Relaxed structures from a DFT study of the Σ3 (11-1)/(-1-15)[1-10] asymmetric tilt grain boundary in fcc Ir

They can include metastable forms and reference structures, such as a clean host or a free molecule. Learned potentials proposed many of the starting structures, and made any amorphous part.

One form of the boundary (Ir35), relaxed in r2SCAN:
35
Lattice="2.7188 0 0 1.3594 7.0637 -0.002 1.3594 0.688 26.475" pbc="T T T"
Ir 0.68 0.384 1.12
Ir 2.039 2.754 1.146
Ir 3.399 5.099 1.069
Ir 2.039 1.171 3.327
Ir 3.399 3.555 3.343
Ir 2.039 5.855 3.308
Ir 0.68 1.983 5.494
Ir 3.399 6.634 5.498
Ir 2.039 4.285 5.666
Ir 0.68 0.519 7.559
Ir 3.399 3.271 7.927
Ir 3.399 5.785 8.806
Ir 2.039 1.451 9.59
Ir 2.039 3.991 10.237
Ir 2.039 6.625 11.01
Ir 3.399 2.188 11.807
Ir 3.399 4.781 12.467
Ir 3.399 7.404 13.236
Ir 2.039 2.964 14.008
Ir 2.039 5.556 14.669
Ir 3.399 1.12 15.465
Ir 3.399 3.753 16.239
Ir 3.399 6.294 16.885
Ir 2.039 1.96 17.669
Ir 2.039 4.473 18.548
Ir 4.758 7.225 18.916
Ir 3.399 3.459 20.809
Ir 2.039 1.11 20.978
Ir 4.758 5.761 20.981
Ir 2.039 4.189 23.132
Ir 3.399 6.573 23.149
Ir 3.399 1.889 23.167
Ir 3.399 4.99 25.33
Ir 2.039 2.646 25.406
Ir 4.758 7.36 25.355

One form of the boundary (Ir36), relaxed in r2SCAN:
{"group": "C2/m", "cell": {"a": 14.127, "b": 2.719, "c": 27.455, "beta": 98.8}, "sites": [["Ir", "4i", 0.0179, 0, 0.64], ["Ir", "4i", 0.032, 0.5, 0.2852], ["Ir", "4i", 0.0371, 0, 0.1228], ["Ir", "4i", 0.0496, 0, 0.7952], ["Ir", "4i", 0.062, 0.5, 0.5648], ["Ir", "4i", 0.0669, 0.5, 0.0406], ["Ir", "4i", 0.0895, 0, 0.4836], ["Ir", "4i", 0.0995, 0, 0.9594], ["Ir", "4i", 0.1177, 0.5, 0.2062], ["Ir", "4i", 0.1256, 0.5, 0.4025], ["Ir", "4i", 0.1305, 0.5, 0.8765], ["Ir", "4i", 0.1414, 0, 0.7166], ["Ir", "4i", 0.1995, 0, 0.2896], ["Ir", "4i", 0.2023, 0.5, 0.1223], ["Ir", "4i", 0.2065, 0, 0.627], ["Ir", "4i", 0.2179, 0.5, 0.7959], ["Ir", "4i", 0.2339, 0, 0.0404], ["Ir", "4i", 0.2343, 0.5, 0.5411]]}

One form of the boundary (Ir34), relaxed in r2SCAN:
{"group": "C2/m", "cell": {"a": 14.127, "b": 2.719, "c": 26.42, "beta": 102.77}, "sites": [["Ir", "4i", 0.0064, 0.5, 0.9315], ["Ir", "4i", 0.0104, 0.5, 0.799], ["Ir", "4i", 0.0331, 0, 0.715], ["Ir", "4i", 0.0378, 0, 0.4573], ["Ir", "4i", 0.0544, 0.5, 0.6297], ["Ir", "4i", 0.1022, 0, 0.0162], ["Ir", "4i", 0.1063, 0, 0.8788], ["Ir", "4i", 0.114, 0, 0.3706], ["Ir", "4i", 0.1287, 0.5, 0.5425], ["Ir", "4i", 0.1337, 0.5, 0.2829], ["Ir", "4i", 0.1541, 0, 0.1947], ["Ir", "4i", 0.1828, 0, 0.7996], ["Ir", "4i", 0.1864, 0.5, 0.1057], ["Ir", "4i", 0.2007, 0.5, 0.7154], ["Ir", "4i", 0.2043, 0.5, 0.4573], ["Ir", "4i", 0.2083, 0.5, 0.9563], ["Ir", "4i", 0.2202, 0, 0.6289]]}

One form of the boundary (Ir41), relaxed in r2SCAN:
{"group": "C2/m", "cell": {"a": 14.127, "b": 2.719, "c": 31.505, "beta": 101.37}, "sites": [["Ir", "2c", 0, 0, 0.5], ["Ir", "4i", 0.0233, 0.5, 0.4279], ["Ir", "4i", 0.0251, 0, 0.1806], ["Ir", "4i", 0.0472, 0.5, 0.1076], ["Ir", "4i", 0.0517, 0, 0.3566], ["Ir", "4i", 0.0537, 0, 0.7498], ["Ir", "4i", 0.0708, 0, 0.0361], ["Ir", "4i", 0.0935, 0.5, 0.6843], ["Ir", "4i", 0.0955, 0.5, 0.9642], ["Ir", "4i", 0.1145, 0.5, 0.2562], ["Ir", "4i", 0.1194, 0, 0.8924], ["Ir", "4i", 0.1303, 0, 0.6181], ["Ir", "4i", 0.1424, 0.5, 0.821], ["Ir", "4i", 0.1513, 0.5, 0.5463], ["Ir", "4i", 0.1745, 0, 0.475], ["Ir", "4i", 0.1876, 0.5, 0.179], ["Ir", "4i", 0.1992, 0.5, 0.403], ["Ir", "4i", 0.2141, 0, 0.1076], ["Ir", "4i", 0.2157, 0, 0.3273], ["Ir", "4i", 0.2269, 0.5, 0.7507], ["Ir", "4i", 0.2382, 0.5, 0.0362]]}
